Relaxed point defects in CsSrH3 (Pm-3m)

Each is one defect in a periodic cell, named by the atoms that it adds and removes. Nearby atoms may have rearranged, and its site needn't be the most stable one. Unless it was free, the lattice is the bulk crystal's, which may come from another functional.

La in place of one Sr atom (Cs10H30LaSr9, charge -3, atomic moments summing to 0.5 μB), loosely relaxed in r2SCAN:
50
Lattice="9.7289 0 -4.8645 4.8645 0 9.7289 0 -9.7289 4.8645" pbc="T T T"
H 7.229 -0.026 -2.494
H 9.721 -2.543 -2.333
Cs 4.866 -0.04 -0.086
Cs 4.862 -4.889 0.021
Cs 9.772 -4.883 -0.013
H 2.515 -2.534 0.008
H 7.239 -2.407 0.019
Cs 9.547 -0.144 0.158
H 4.916 -7.287 2.352
Sr 7.405 -7.323 2.417
H 9.79 -6.905 2.384
H 2.442 -4.796 2.394
H 9.712 -2.536 2.391
Sr 12.158 -2.487 2.423
Sr 2.459 -7.257 2.474
H 7.237 -4.888 2.465
H 4.858 -2.512 2.494
Sr 7.274 -2.464 2.466
Sr 2.423 -2.224 2.466
H 7.337 -0.026 2.532
H 12.068 -0.042 2.596
H 12.148 -6.705 4.811
H 7.262 -7.42 4.865
H 2.389 -7.201 4.914
Cs 4.787 -4.887 4.897
Cs 9.728 -4.854 4.854
H 2.387 -2.627 4.879
H 12.072 -2.545 4.863
H 7.409 -2.372 4.889
Cs 5.082 -0.101 5.012
H 2.489 -9.669 6.549
Sr 12.141 -7.332 7.152
H 2.49 -4.95 7.241
H 4.879 -2.455 7.242
Sr 7.206 -7.318 7.31
H 7.312 -4.885 7.284
Sr 7.32 -2.457 7.319
H 9.74 -2.5 7.32
Sr 12.17 -2.464 7.293
La 2.404 -7.468 7.398
H 9.678 -7.296 7.354
H 4.8 -7.001 7.358
H 12.118 -4.894 7.415
Cs 9.766 -9.684 9.74
H 12.18 -7.298 9.665
Cs 4.88 -4.845 9.72
H 7.337 -7.355 9.758
H 4.877 -7.345 12.116
H 7.35 -9.725 12.217
Cs 4.88 -9.688 14.516
